Relaxed structures from a DFT study of P at the (10-12)[1-210] symmetric tilt grain boundary in hcp Ru

They can include metastable forms and reference structures, such as a clean host or a free molecule. Learned potentials proposed many of the starting structures, and made any amorphous part.

A periodic cell (1 P and 127 Ru atoms), relaxed in r2SCAN with the first 24 atoms held:
128
Lattice="5.4082 6.3328 0 -5.4082 6.3328 0 0 0 25.3881" pbc="T T T"
Ru 0 1.257 0
Ru -2.704 3.847 0
Ru 0 3.847 0
Ru 2.704 3.847 0
Ru -2.704 7.59 0
Ru 0 7.59 0
Ru 2.704 7.59 0
Ru 0 10.18 0
Ru -4.056 5.699 1.309
Ru -1.352 5.699 1.309
Ru 1.352 5.699 1.309
Ru 4.056 5.699 1.309
Ru -1.352 2.967 1.952
Ru 1.352 2.968 1.952
Ru -1.352 9.3 1.952
Ru 1.352 9.3 1.952
Ru -1.352 2.967 23.436
Ru 1.352 2.968 23.436
Ru -1.352 9.3 23.436
Ru 1.352 9.3 23.436
Ru -4.056 5.699 24.079
Ru -1.352 5.699 24.079
Ru 1.352 5.699 24.079
Ru 4.056 5.699 24.079
Ru 0 0.97 2.927
Ru -2.704 7.302 2.927
Ru 0.001 7.303 2.927
Ru 2.705 7.304 2.926
Ru -2.704 4.722 3.449
Ru 0.001 4.723 3.451
Ru 2.705 4.723 3.454
Ru 0 11.055 3.451
Ru -1.351 2.732 4.537
Ru 1.353 2.732 4.54
Ru -1.353 9.064 4.54
Ru 1.35 9.065 4.537
Ru -4.055 6.476 5.035
Ru -1.352 6.475 5.035
Ru 1.354 6.475 5.035
Ru 4.055 6.475 5.035
Ru -2.703 4.463 6.082
Ru 0.003 4.463 6.085
Ru 2.705 4.453 6.102
Ru -0.001 10.796 6.085
Ru 0.001 1.864 6.631
Ru -2.703 8.193 6.638
Ru 0 8.197 6.632
Ru 2.705 8.192 6.631
Ru -4.059 6.185 7.679
Ru -1.347 6.185 7.68
Ru 1.35 6.182 7.69
Ru 4.06 6.182 7.69
Ru -1.349 3.592 8.168
Ru 1.352 3.602 8.197
Ru -1.349 9.935 8.196
Ru 1.353 9.925 8.168
Ru 2.706 7.928 9.248
Ru 0.005 1.598 9.269
Ru -2.702 7.94 9.272
Ru -0.002 7.931 9.269
Ru 2.706 5.338 9.799
Ru -2.703 5.367 9.787
Ru 0.001 5.354 9.81
Ru 0.002 11.687 9.809
Ru -1.364 3.37 10.73
Ru 1.367 9.702 10.73
Ru 1.38 3.337 10.821
Ru -1.376 9.669 10.822
Ru -4.043 6.995 11.387
Ru -1.36 6.995 11.388
Ru 1.362 6.96 11.385
Ru 4.051 6.96 11.386
Ru -0.103 2.483 12.695
Ru 2.707 5.029 12.693
Ru -2.701 5.082 12.69
Ru 0.001 5.077 12.695
P -2.701 8.739 12.693
Ru 0.107 8.816 12.695
Ru 2.706 8.816 12.694
Ru 0.004 11.409 12.695
Ru -4.043 6.994 14.001
Ru -1.361 6.994 14.002
Ru 1.362 6.958 14.002
Ru 4.051 6.959 14.002
Ru 1.381 3.338 14.566
Ru -1.376 9.671 14.566
Ru -1.365 3.37 14.657
Ru 1.368 9.703 14.657
Ru 2.706 5.339 15.591
Ru -2.702 5.368 15.603
Ru 0.001 5.354 15.579
Ru 0.003 11.687 15.579
Ru 0.005 1.6 16.118
Ru -2.703 7.939 16.115
Ru -0.001 7.932 16.117
Ru 2.706 7.929 16.138
Ru -1.35 3.591 17.22
Ru 1.352 3.602 17.191
Ru -1.35 9.934 17.192
Ru 1.351 9.924 17.22
Ru -4.059 6.186 17.709
Ru -1.347 6.187 17.708
Ru 1.35 6.184 17.699
Ru 4.06 6.183 17.698
Ru 0.002 1.864 18.758
Ru -2.703 8.194 18.752
Ru 0.001 8.197 18.758
Ru 2.706 8.191 18.758
Ru -2.703 4.464 19.304
Ru 0.003 4.463 19.301
Ru 2.705 4.454 19.285
Ru -0.002 10.796 19.301
Ru -4.055 6.474 20.352
Ru -1.351 6.475 20.352
Ru 1.354 6.474 20.353
Ru 4.056 6.474 20.353
Ru 1.354 2.732 20.848
Ru -1.352 9.065 20.848
Ru -1.35 2.733 20.851
Ru 1.351 9.065 20.851
Ru -2.704 4.722 21.94
Ru 0.001 4.722 21.938
Ru 2.705 4.722 21.936
Ru 0.001 11.055 21.938
Ru 0 0.97 22.46
Ru -2.704 7.302 22.459
Ru 0.001 7.302 22.459
Ru 2.705 7.303 22.459

A periodic cell (1 P and 127 Ru atoms), relaxed in r2SCAN with the first 24 atoms held:
128
Lattice="5.4082 6.3328 0 -5.4082 6.3328 0 0 0 25.3881" pbc="T T T"
Ru 0 1.257 0
Ru -2.704 3.847 0
Ru 0 3.847 0
Ru 2.704 3.847 0
Ru -2.704 7.59 0
Ru 0 7.59 0
Ru 2.704 7.59 0
Ru 0 10.18 0
Ru -4.056 5.699 1.309
Ru -1.352 5.699 1.309
Ru 1.352 5.699 1.309
Ru 4.056 5.699 1.309
Ru -1.352 2.967 1.952
Ru 1.352 2.968 1.952
Ru -1.352 9.3 1.952
Ru 1.352 9.3 1.952
Ru -1.352 2.967 23.436
Ru 1.352 2.968 23.436
Ru -1.352 9.3 23.436
Ru 1.352 9.3 23.436
Ru -4.056 5.699 24.079
Ru -1.352 5.699 24.079
Ru 1.352 5.699 24.079
Ru 4.056 5.699 24.079
Ru 0.001 0.968 2.924
Ru -2.704 7.302 2.927
Ru 0 7.302 2.927
Ru 2.704 7.3 2.924
Ru -2.703 4.72 3.446
Ru 0 4.72 3.446
Ru 2.703 4.72 3.447
Ru 0.002 11.053 3.447
Ru -1.352 2.723 4.541
Ru 1.351 2.728 4.532
Ru -1.353 9.055 4.534
Ru 1.352 9.06 4.533
Ru -4.057 6.467 5.033
Ru -1.351 6.464 5.03
Ru 1.353 6.467 5.033
Ru 4.057 6.471 5.029
Ru -2.705 4.453 6.079
Ru 0.002 4.452 6.078
Ru 2.7 4.459 6.073
Ru 0.006 10.792 6.073
Ru 0 1.848 6.626
Ru -2.704 8.189 6.626
Ru 0.001 8.189 6.626
Ru 2.706 8.181 6.626
Ru -4.057 6.177 7.692
Ru -1.351 6.176 7.674
Ru 1.354 6.178 7.692
Ru 4.058 6.157 7.698
Ru -1.35 9.922 8.149
Ru -1.35 3.58 8.16
Ru 1.35 3.583 8.151
Ru 1.358 9.915 8.152
Ru 0 1.58 9.253
Ru -2.718 7.919 9.266
Ru 0.018 7.92 9.266
Ru 2.708 7.912 9.253
Ru -2.697 5.348 9.777
Ru -0.004 5.349 9.777
Ru 2.729 5.301 9.826
Ru -0.023 11.634 9.828
P -1.35 9.62 10.58
Ru 1.312 3.346 10.722
Ru -1.351 3.354 10.736
Ru 1.393 9.678 10.722
Ru -1.349 6.879 11.41
Ru 4.059 6.941 11.412
Ru -4.063 6.951 11.395
Ru 1.366 6.951 11.395
Ru -2.642 8.866 12.589
Ru -0.055 8.864 12.59
Ru -0.022 2.49 12.691
Ru -2.699 5.075 12.733
Ru 0.003 5.074 12.733
Ru 2.732 8.824 12.691
Ru 2.69 5.142 12.795
Ru 0.021 11.474 12.796
Ru -4.031 7.023 13.998
Ru -1.35 7.006 13.993
Ru 1.333 7.023 13.999
Ru 4.058 7.006 14.026
Ru 1.37 3.358 14.615
Ru -1.349 9.695 14.617
Ru 1.339 9.691 14.615
Ru -1.35 3.373 14.651
Ru -2.709 5.364 15.604
Ru 0.009 5.364 15.604
Ru 2.702 5.367 15.607
Ru 0.007 11.7 15.607
Ru 0.009 1.618 16.144
Ru -2.7 7.949 16.133
Ru 0 7.949 16.132
Ru 2.699 7.95 16.144
Ru -1.351 3.608 17.219
Ru 1.355 3.613 17.212
Ru -1.351 9.946 17.212
Ru 1.352 9.946 17.212
Ru -4.053 6.199 17.715
Ru -1.35 6.197 17.711
Ru 1.352 6.198 17.715
Ru 4.058 6.202 17.713
Ru 0.003 1.875 18.769
Ru -2.701 8.209 18.767
Ru 0 8.209 18.767
Ru 2.705 8.208 18.769
Ru -2.704 4.473 19.309
Ru 0.003 4.472 19.308
Ru 2.705 4.472 19.306
Ru 0.001 10.805 19.305
Ru -4.055 6.482 20.358
Ru -1.351 6.481 20.355
Ru 1.353 6.482 20.358
Ru 4.057 6.481 20.357
Ru -1.351 2.739 20.855
Ru 1.354 2.739 20.854
Ru -1.351 9.073 20.855
Ru 1.352 9.072 20.854
Ru -2.703 4.728 21.943
Ru 0.001 4.727 21.943
Ru 2.705 4.729 21.943
Ru 0.001 11.061 21.943
Ru 0 0.975 22.466
Ru -2.703 7.307 22.466
Ru 0 7.307 22.465
Ru 2.705 7.308 22.465

A periodic cell (1 P and 127 Ru atoms), relaxed in r2SCAN with the first 24 atoms held:
128
Lattice="5.4082 6.3328 0 -5.4082 6.3328 0 0 0 25.3881" pbc="T T T"
Ru 0 1.257 0
Ru -2.704 3.847 0
Ru 0 3.847 0
Ru 2.704 3.847 0
Ru -2.704 7.59 0
Ru 0 7.59 0
Ru 2.704 7.59 0
Ru 0 10.18 0
Ru -4.056 5.699 1.309
Ru -1.352 5.699 1.309
Ru 1.352 5.699 1.309
Ru 4.056 5.699 1.309
Ru -1.352 2.967 1.952
Ru 1.352 2.968 1.952
Ru -1.352 9.3 1.952
Ru 1.352 9.3 1.952
Ru -1.352 2.967 23.436
Ru 1.352 2.968 23.436
Ru -1.352 9.3 23.436
Ru 1.352 9.3 23.436
Ru -4.056 5.699 24.079
Ru -1.352 5.699 24.079
Ru 1.352 5.699 24.079
Ru 4.056 5.699 24.079
Ru -0.001 0.978 2.918
Ru -2.704 7.311 2.916
Ru 0.002 7.311 2.918
Ru 2.705 7.306 2.93
Ru -0.002 4.735 3.443
Ru 0.003 11.068 3.444
Ru -2.703 4.725 3.454
Ru 2.705 4.733 3.451
Ru -1.349 2.741 4.538
Ru 1.351 2.749 4.533
Ru -1.351 9.081 4.533
Ru 1.35 9.074 4.538
Ru -4.058 6.496 5.019
Ru -1.349 6.496 5.019
Ru 1.351 6.492 5.027
Ru 4.059 6.491 5.027
Ru -2.703 4.486 6.069
Ru -0.001 4.481 6.076
Ru 2.705 4.486 6.072
Ru 0.003 10.814 6.077
Ru 0.013 1.902 6.643
Ru -2.703 8.225 6.636
Ru -0.01 8.235 6.643
Ru 2.706 8.198 6.639
Ru -4.037 6.216 7.657
Ru -1.366 6.215 7.656
Ru 1.353 6.209 7.687
Ru 4.059 6.207 7.688
Ru -1.353 3.617 8.16
Ru 1.349 3.603 8.156
Ru -1.345 9.936 8.156
Ru 1.358 9.95 8.159
Ru 0.013 1.646 9.296
Ru -2.702 7.981 9.294
Ru -0.009 7.979 9.295
Ru 2.706 7.955 9.254
Ru -0.079 5.413 9.736
P 2.707 5.434 9.656
Ru 0.086 11.747 9.736
Ru -2.702 5.383 9.766
Ru -1.362 3.388 10.737
Ru 1.385 3.568 10.745
Ru 1.364 9.72 10.736
Ru -1.387 9.908 10.744
Ru -4.047 6.905 11.432
Ru -1.355 6.905 11.432
Ru 1.358 6.852 11.386
Ru 4.054 6.851 11.385
Ru 0.006 2.435 12.62
Ru -2.7 8.794 12.641
Ru -0.004 8.77 12.618
Ru -2.701 5.032 12.742
Ru 2.708 8.762 12.654
Ru -0.007 5.018 12.781
Ru 0.013 11.35 12.781
Ru 2.707 5.012 12.885
Ru -4.051 6.958 14.03
Ru -1.354 6.958 14.029
Ru 1.348 6.961 14.022
Ru 4.064 6.96 14.022
Ru -1.348 3.301 14.617
Ru 1.35 3.299 14.62
Ru -1.345 9.632 14.621
Ru 1.352 9.634 14.615
Ru -2.702 5.308 15.602
Ru 0 5.308 15.6
Ru 2.706 5.304 15.598
Ru 0.004 11.641 15.6
Ru -0.003 1.562 16.14
Ru -2.703 7.894 16.139
Ru 0.006 7.895 16.139
Ru 2.705 7.898 16.139
Ru -1.349 3.569 17.211
Ru 1.353 3.567 17.213
Ru -1.352 9.899 17.214
Ru 1.351 9.902 17.211
Ru -4.055 6.159 17.714
Ru -1.351 6.159 17.714
Ru 1.353 6.159 17.716
Ru 4.057 6.158 17.716
Ru 0.002 1.84 18.769
Ru -2.704 8.174 18.768
Ru 0.001 8.173 18.769
Ru 2.705 8.173 18.767
Ru -2.704 4.44 19.305
Ru 0.001 4.439 19.303
Ru 2.705 4.442 19.306
Ru 0.001 10.772 19.303
Ru -4.056 6.456 20.357
Ru -1.351 6.457 20.357
Ru 1.352 6.456 20.357
Ru 4.057 6.456 20.357
Ru -1.352 2.718 20.853
Ru 1.352 2.719 20.854
Ru -1.351 9.051 20.854
Ru 1.353 9.051 20.853
Ru -2.704 4.713 21.94
Ru 0 4.713 21.941
Ru 2.704 4.713 21.941
Ru 0 11.045 21.941
Ru 0.001 0.965 22.462
Ru -2.704 7.298 22.464
Ru 0 7.297 22.463
Ru 2.704 7.298 22.463

A periodic cell (1 P and 127 Ru atoms), relaxed in r2SCAN with the first 24 atoms held:
128
Lattice="5.4082 6.3328 0 -5.4082 6.3328 0 0 0 25.3881" pbc="T T T"
Ru 0 1.257 0
Ru -2.704 3.847 0
Ru 0 3.847 0
Ru 2.704 3.847 0
Ru -2.704 7.59 0
Ru 0 7.59 0
Ru 2.704 7.59 0
Ru 0 10.18 0
Ru -4.056 5.699 1.309
Ru -1.352 5.699 1.309
Ru 1.352 5.699 1.309
Ru 4.056 5.699 1.309
Ru -1.352 2.967 1.952
Ru 1.352 2.968 1.952
Ru -1.352 9.3 1.952
Ru 1.352 9.3 1.952
Ru -1.352 2.967 23.436
Ru 1.352 2.968 23.436
Ru -1.352 9.3 23.436
Ru 1.352 9.3 23.436
Ru -4.056 5.699 24.079
Ru -1.352 5.699 24.079
Ru 1.352 5.699 24.079
Ru 4.056 5.699 24.079
Ru 0.001 0.98 2.919
Ru -2.705 7.311 2.923
Ru 0.001 7.311 2.923
Ru 2.703 7.312 2.919
Ru -2.703 4.736 3.445
Ru 0 4.736 3.446
Ru 2.705 4.735 3.446
Ru 0 11.068 3.446
Ru -1.352 2.749 4.533
Ru 1.352 2.75 4.533
Ru -1.352 9.079 4.543
Ru 1.351 9.082 4.533
Ru -4.056 6.497 5.027
Ru -1.351 6.497 5.029
Ru 1.352 6.498 5.027
Ru 4.057 6.489 5.029
Ru -2.701 4.489 6.079
Ru -0.002 4.487 6.08
Ru 2.698 4.485 6.077
Ru 0.007 10.818 6.078
Ru 0.003 1.89 6.624
Ru -2.705 8.223 6.638
Ru 0.002 8.223 6.637
Ru 2.703 8.223 6.624
Ru -4.05 6.213 7.673
Ru -1.351 6.211 7.682
Ru 1.348 6.213 7.673
Ru 4.057 6.215 7.665
Ru -1.351 3.622 8.172
Ru 1.343 3.63 8.187
Ru -1.35 9.96 8.164
Ru 1.364 9.962 8.186
Ru -0.002 1.631 9.256
Ru -2.69 8.004 9.272
Ru -0.012 8.004 9.273
Ru 2.708 7.964 9.256
Ru 2.698 5.391 9.745
Ru 0.01 11.725 9.745
Ru -2.687 5.402 9.803
Ru -0.015 5.404 9.805
Ru -1.35 3.379 10.744
Ru -1.35 9.779 10.715
Ru 1.344 3.395 10.755
Ru 1.361 9.726 10.755
Ru -4.108 6.935 11.405
Ru 1.409 6.937 11.404
Ru 4.058 6.925 11.403
P -1.356 6.627 11.56
Ru -2.651 8.712 12.604
Ru -0.047 8.712 12.605
Ru -0.022 2.446 12.683
Ru -2.737 5.015 12.737
Ru 0.036 5.017 12.732
Ru 2.714 5.013 12.723
Ru 2.732 8.779 12.683
Ru -0.005 11.345 12.723
Ru -4.058 6.941 14.019
Ru 1.358 6.941 14.018
Ru 4.057 6.936 14.019
Ru -1.35 6.944 14.055
Ru -1.35 3.321 14.643
Ru 1.38 3.305 14.601
Ru -1.35 9.613 14.606
Ru 1.328 9.638 14.601
Ru -2.712 5.304 15.606
Ru 0.012 5.304 15.605
Ru 2.709 5.3 15.596
Ru -0.002 11.632 15.596
Ru 0.005 1.56 16.131
Ru -2.707 7.897 16.14
Ru 0.005 7.896 16.14
Ru 2.702 7.894 16.131
Ru -1.351 3.558 17.216
Ru 1.353 3.558 17.203
Ru -1.351 9.9 17.213
Ru 1.352 9.891 17.203
Ru -4.059 6.155 17.713
Ru -1.351 6.154 17.718
Ru 1.356 6.154 17.713
Ru 4.057 6.151 17.703
Ru 0.001 1.838 18.765
Ru -2.704 8.168 18.766
Ru 0.002 8.169 18.766
Ru 2.706 8.17 18.765
Ru -2.704 4.439 19.301
Ru 0.002 4.44 19.301
Ru 2.705 4.437 19.301
Ru 0.001 10.77 19.301
Ru -4.056 6.455 20.356
Ru -1.351 6.453 20.356
Ru 1.353 6.455 20.357
Ru 4.057 6.458 20.358
Ru -1.352 2.715 20.852
Ru 1.354 2.717 20.852
Ru -1.351 9.049 20.854
Ru 1.351 9.05 20.852
Ru -2.704 4.711 21.939
Ru 0.001 4.711 21.939
Ru 2.705 4.711 21.939
Ru 0.001 11.044 21.939
Ru 0 0.964 22.463
Ru -2.703 7.296 22.461
Ru 0 7.296 22.461
Ru 2.705 7.297 22.463

A periodic cell (1 P and 127 Ru atoms), relaxed in r2SCAN with the first 24 atoms held:
128
Lattice="5.4082 6.3328 0 -5.4082 6.3328 0 0 0 25.3881" pbc="T T T"
Ru 0 1.257 0
Ru -2.704 3.847 0
Ru 0 3.847 0
Ru 2.704 3.847 0
Ru -2.704 7.59 0
Ru 0 7.59 0
Ru 2.704 7.59 0
Ru 0 10.18 0
Ru -4.056 5.699 1.309
Ru -1.352 5.699 1.309
Ru 1.352 5.699 1.309
Ru 4.056 5.699 1.309
Ru -1.352 2.967 1.952
Ru 1.352 2.968 1.952
Ru -1.352 9.3 1.952
Ru 1.352 9.3 1.952
Ru -1.352 2.967 23.436
Ru 1.352 2.968 23.436
Ru -1.352 9.3 23.436
Ru 1.352 9.3 23.436
Ru -4.056 5.699 24.079
Ru -1.352 5.699 24.079
Ru 1.352 5.699 24.079
Ru 4.056 5.699 24.079
Ru -0.001 0.973 2.917
Ru -2.704 7.303 2.922
Ru 0.002 7.305 2.917
Ru 2.704 7.298 2.928
Ru -2.704 4.724 3.443
Ru 2.705 4.722 3.446
Ru 0.001 4.719 3.456
Ru -0.001 11.051 3.456
Ru -1.353 2.733 4.529
Ru 1.356 2.738 4.536
Ru -1.356 9.07 4.535
Ru 1.352 9.066 4.529
Ru -4.054 6.481 5.019
Ru -1.354 6.481 5.019
Ru 1.354 6.478 5.021
Ru 4.054 6.479 5.02
Ru 2.705 4.448 6.077
Ru -2.704 4.467 6.077
Ru -0.016 4.481 6.081
Ru 0.016 10.814 6.082
Ru -0.005 1.871 6.615
Ru 0.005 8.204 6.616
Ru 2.705 8.196 6.619
Ru -2.703 8.198 6.652
Ru -4.082 6.176 7.664
Ru -1.325 6.177 7.665
Ru 1.355 6.187 7.669
Ru 4.055 6.187 7.668
Ru 1.351 3.601 8.14
Ru -1.348 9.934 8.143
Ru -1.353 3.592 8.164
Ru 1.356 9.924 8.164
Ru -0.014 1.583 9.24
Ru 0.016 7.917 9.241
Ru 2.706 7.931 9.248
P -2.694 8.001 9.258
Ru 0.009 5.34 9.781
Ru -2.704 5.408 9.781
Ru 2.705 5.35 9.775
Ru -0.005 11.674 9.779
Ru 1.38 3.328 10.726
Ru -1.364 3.372 10.74
Ru -1.375 9.668 10.731
Ru 1.366 9.704 10.741
Ru -4.07 6.943 11.402
Ru -1.333 6.944 11.401
Ru 1.357 6.953 11.385
Ru 4.056 6.953 11.385
Ru 0 2.477 12.681
Ru 2.707 5.048 12.705
Ru -2.7 5.063 12.663
Ru 0.01 5.058 12.669
Ru -2.702 8.79 12.699
Ru 0.008 8.81 12.682
Ru 2.706 8.803 12.693
Ru -0.003 11.39 12.672
Ru -4.059 6.945 14.009
Ru -1.343 6.944 14.008
Ru 1.351 6.952 14.003
Ru 4.062 6.952 14.002
Ru -1.347 3.347 14.644
Ru 1.355 3.346 14.643
Ru -1.351 9.679 14.643
Ru 1.352 9.68 14.645
Ru -2.702 5.341 15.614
Ru 0.002 5.344 15.616
Ru 2.706 5.343 15.612
Ru 0.001 11.676 15.615
Ru 0 1.593 16.133
Ru -2.703 7.924 16.135
Ru 0.003 7.925 16.134
Ru 2.706 7.927 16.135
Ru -1.351 3.585 17.226
Ru 1.354 3.586 17.225
Ru -1.351 9.918 17.225
Ru 1.353 9.917 17.226
Ru -4.054 6.176 17.717
Ru -1.352 6.176 17.718
Ru 1.354 6.177 17.718
Ru 4.057 6.176 17.718
Ru 0.002 1.856 18.768
Ru -2.703 8.189 18.768
Ru 0.001 8.189 18.769
Ru 2.706 8.189 18.768
Ru -2.703 4.457 19.311
Ru 0.001 4.457 19.311
Ru 2.705 4.458 19.311
Ru 0.001 10.789 19.311
Ru -4.055 6.47 20.363
Ru -1.351 6.47 20.362
Ru 1.353 6.47 20.362
Ru 4.057 6.47 20.362
Ru -1.351 2.729 20.856
Ru 1.353 2.729 20.856
Ru -1.351 9.062 20.856
Ru 1.353 9.062 20.856
Ru -2.703 4.72 21.945
Ru 0.001 4.721 21.945
Ru 2.705 4.721 21.945
Ru 0.001 11.054 21.945
Ru 0.001 0.969 22.465
Ru -2.704 7.303 22.467
Ru 0 7.302 22.465
Ru 2.704 7.303 22.467

A periodic cell (1 P and 127 Ru atoms), relaxed in r2SCAN with the first 24 atoms held:
128
Lattice="5.4082 6.3328 0 -5.4082 6.3328 0 0 0 25.3881" pbc="T T T"
Ru 0 1.257 0
Ru -2.704 3.847 0
Ru 0 3.847 0
Ru 2.704 3.847 0
Ru -2.704 7.59 0
Ru 0 7.59 0
Ru 2.704 7.59 0
Ru 0 10.18 0
Ru -4.056 5.699 1.309
Ru -1.352 5.699 1.309
Ru 1.352 5.699 1.309
Ru 4.056 5.699 1.309
Ru -1.352 2.967 1.952
Ru 1.352 2.968 1.952
Ru -1.352 9.3 1.952
Ru 1.352 9.3 1.952
Ru -1.352 2.967 23.436
Ru 1.352 2.968 23.436
Ru -1.352 9.3 23.436
Ru 1.352 9.3 23.436
Ru -4.056 5.699 24.079
Ru -1.352 5.699 24.079
Ru 1.352 5.699 24.079
Ru 4.056 5.699 24.079
Ru 0 0.972 2.915
Ru -2.704 7.303 2.918
Ru 0.001 7.304 2.915
Ru 2.705 7.305 2.913
Ru -2.703 4.726 3.441
Ru 0 4.725 3.439
Ru 2.705 4.724 3.438
Ru 0.002 11.057 3.439
Ru -1.352 2.734 4.524
Ru 1.351 2.734 4.526
Ru -1.351 9.066 4.526
Ru 1.352 9.067 4.524
Ru -4.055 6.478 5.017
Ru -1.353 6.478 5.017
Ru 1.351 6.476 5.014
Ru 4.058 6.476 5.014
Ru -2.703 4.459 6.073
Ru -0.003 4.463 6.065
Ru 2.705 4.466 6.059
Ru 0.005 10.795 6.064
Ru -0.001 1.859 6.616
Ru -2.703 8.196 6.61
Ru 0.002 8.191 6.617
Ru 2.705 8.195 6.611
Ru 1.349 6.187 7.647
Ru 4.061 6.187 7.647
Ru -4.053 6.182 7.666
Ru -1.354 6.182 7.665
Ru 1.354 3.593 8.134
Ru -1.351 9.926 8.133
Ru -1.352 3.594 8.153
Ru 1.355 9.926 8.152
Ru -2.703 7.932 9.244
Ru 2.705 7.917 9.238
Ru 0.009 1.607 9.252
Ru -0.006 7.94 9.252
Ru 2.705 5.342 9.71
Ru -2.702 5.355 9.782
Ru -0.001 5.361 9.767
Ru 0.002 11.693 9.768
Ru 1.322 3.342 10.698
Ru -1.353 3.365 10.736
Ru -1.32 9.675 10.698
Ru 1.355 9.698 10.734
Ru 1.362 6.976 11.344
Ru 4.05 6.978 11.344
Ru -4.045 6.979 11.39
Ru -1.359 6.98 11.39
Ru -0.005 2.47 12.694
Ru 0.044 5.036 12.691
Ru -2.701 5.074 12.693
P 2.706 5.346 12.694
Ru 0.012 8.802 12.694
Ru 2.705 8.818 12.694
Ru -2.703 9.007 12.694
Ru -0.041 11.369 12.691
Ru -4.046 6.978 13.998
Ru -1.359 6.979 13.998
Ru 1.362 6.973 14.041
Ru 4.051 6.976 14.043
Ru 1.323 3.344 14.69
Ru -1.353 3.366 14.652
Ru -1.319 9.675 14.69
Ru 1.357 9.699 14.653
Ru -2.703 5.356 15.609
Ru 0 5.361 15.622
Ru 0.002 11.693 15.622
Ru 2.706 5.342 15.679
Ru 0.008 1.606 16.135
Ru -2.703 7.933 16.142
Ru -0.006 7.94 16.134
Ru 2.705 7.918 16.148
Ru -1.353 3.594 17.235
Ru 1.354 9.926 17.235
Ru 1.353 3.592 17.255
Ru -1.351 9.925 17.255
Ru -4.053 6.184 17.723
Ru -1.354 6.183 17.723
Ru 1.349 6.188 17.741
Ru 4.061 6.188 17.741
Ru 0 1.859 18.773
Ru -2.703 8.195 18.778
Ru 0.003 8.191 18.772
Ru 2.705 8.195 18.777
Ru -2.703 4.459 19.314
Ru -0.003 4.463 19.322
Ru 2.705 4.467 19.329
Ru 0.004 10.796 19.322
Ru -4.055 6.477 20.37
Ru -1.353 6.477 20.37
Ru 1.351 6.475 20.373
Ru 4.058 6.475 20.374
Ru -1.351 2.734 20.863
Ru 1.352 2.734 20.861
Ru -1.35 9.067 20.862
Ru 1.353 9.067 20.863
Ru -2.703 4.725 21.948
Ru 0 4.724 21.949
Ru 0.002 11.057 21.949
Ru 2.705 4.723 21.951
Ru 0 0.972 22.471
Ru -2.704 7.303 22.468
Ru 0.001 7.304 22.472
Ru 2.704 7.306 22.473

A periodic cell (1 P and 128 Ru atoms), relaxed in r2SCAN with the first 24 atoms held:
129
Lattice="5.4082 6.3328 0 -5.4082 6.3328 0 0 0 25.3881" pbc="T T T"
Ru 0 1.257 0
Ru -2.704 3.847 0
Ru 0 3.847 0
Ru 2.704 3.847 0
Ru -2.704 7.59 0
Ru 0 7.59 0
Ru 2.704 7.59 0
Ru 0 10.18 0
Ru -4.056 5.699 1.309
Ru -1.352 5.699 1.309
Ru 1.352 5.699 1.309
Ru 4.056 5.699 1.309
Ru -1.352 2.967 1.952
Ru 1.352 2.968 1.952
Ru -1.352 9.3 1.952
Ru 1.352 9.3 1.952
Ru -1.352 2.967 23.436
Ru 1.352 2.968 23.436
Ru -1.352 9.3 23.436
Ru 1.352 9.3 23.436
Ru -4.056 5.699 24.079
Ru -1.352 5.699 24.079
Ru 1.352 5.699 24.079
Ru 4.056 5.699 24.079
Ru 0 0.979 2.898
Ru -2.705 7.311 2.897
Ru 0.002 7.311 2.897
Ru 2.705 7.311 2.899
Ru -2.705 4.735 3.427
Ru 0.002 4.735 3.427
Ru 2.705 4.732 3.429
Ru 0.001 11.064 3.429
Ru -1.352 2.745 4.51
Ru 1.352 2.747 4.508
Ru -1.352 9.078 4.507
Ru 1.353 9.079 4.508
Ru -4.058 6.49 4.994
Ru -1.351 6.488 4.986
Ru 1.354 6.49 4.994
Ru 4.056 6.494 4.993
Ru -2.701 4.481 6.037
Ru -0.001 4.481 6.037
Ru 2.708 4.476 6.042
Ru -0.002 10.809 6.042
Ru -0.002 1.883 6.578
Ru -2.707 8.212 6.577
Ru 0.004 8.211 6.577
Ru 2.707 8.216 6.578
Ru -4.065 6.203 7.623
Ru -1.351 6.216 7.593
Ru 1.362 6.203 7.625
Ru 4.057 6.197 7.632
Ru -1.35 3.626 8.122
Ru 1.354 3.614 8.113
Ru 1.354 9.946 8.113
Ru -1.35 9.955 8.12
Ru -0.003 1.617 9.194
Ru 2.71 7.95 9.194
Ru -2.698 7.95 9.181
Ru -0.002 7.951 9.181
Ru -2.702 5.37 9.677
Ru -0.001 5.37 9.681
Ru 2.71 5.382 9.736
Ru -0.002 11.715 9.734
Ru -1.351 3.37 10.7
Ru 1.343 3.365 10.67
Ru -1.35 9.712 10.7
Ru 1.365 9.698 10.67
Ru -4.106 7.101 11.307
Ru -1.349 7.084 11.277
Ru 1.407 7.1 11.308
Ru 4.059 6.988 11.376
Ru -2.885 5.091 12.233
Ru 0.183 5.09 12.238
Ru 0.005 2.504 12.694
Ru 2.717 5.107 12.687
Ru 2.705 8.837 12.694
Ru -2.702 8.851 12.68
Ru 0.004 8.851 12.681
Ru -0.007 11.438 12.687
P -1.356 4.943 13.777
Ru 4.059 6.927 14.021
Ru -4.044 6.955 13.991
Ru 1.346 6.956 13.991
Ru -1.348 7.148 14.087
Ru 1.366 3.317 14.681
Ru -1.35 9.746 14.658
Ru 1.342 9.65 14.681
Ru -1.35 3.083 14.841
Ru 2.678 5.33 15.636
Ru 0.031 11.662 15.634
Ru -2.713 5.333 15.722
Ru 0.015 5.335 15.72
Ru 0.045 1.53 16.21
Ru -2.72 7.926 16.167
Ru 0.02 7.926 16.168
Ru 2.663 7.863 16.209
Ru -1.351 9.913 17.249
Ru -1.351 3.565 17.322
Ru 1.353 3.582 17.263
Ru 1.354 9.915 17.262
Ru 4.058 6.158 17.746
Ru -4.059 6.17 17.787
Ru -1.351 6.165 17.778
Ru 1.357 6.17 17.786
Ru 0.007 1.837 18.815
Ru -2.7 8.175 18.799
Ru -0.001 8.174 18.8
Ru 2.7 8.17 18.815
Ru 2.705 4.442 19.338
Ru 0 10.775 19.338
Ru -2.71 4.447 19.358
Ru 0.007 4.447 19.358
Ru -4.055 6.464 20.4
Ru -1.351 6.466 20.399
Ru 1.352 6.464 20.401
Ru 4.056 6.463 20.392
Ru -1.351 2.722 20.879
Ru 1.357 2.724 20.878
Ru -1.351 9.059 20.878
Ru 1.35 9.057 20.877
Ru -2.703 4.717 21.964
Ru 0.001 4.717 21.964
Ru 2.706 4.718 21.96
Ru 0 11.052 21.96
Ru 0 0.967 22.483
Ru -2.703 7.303 22.49
Ru -0.001 7.303 22.491
Ru 2.705 7.3 22.483
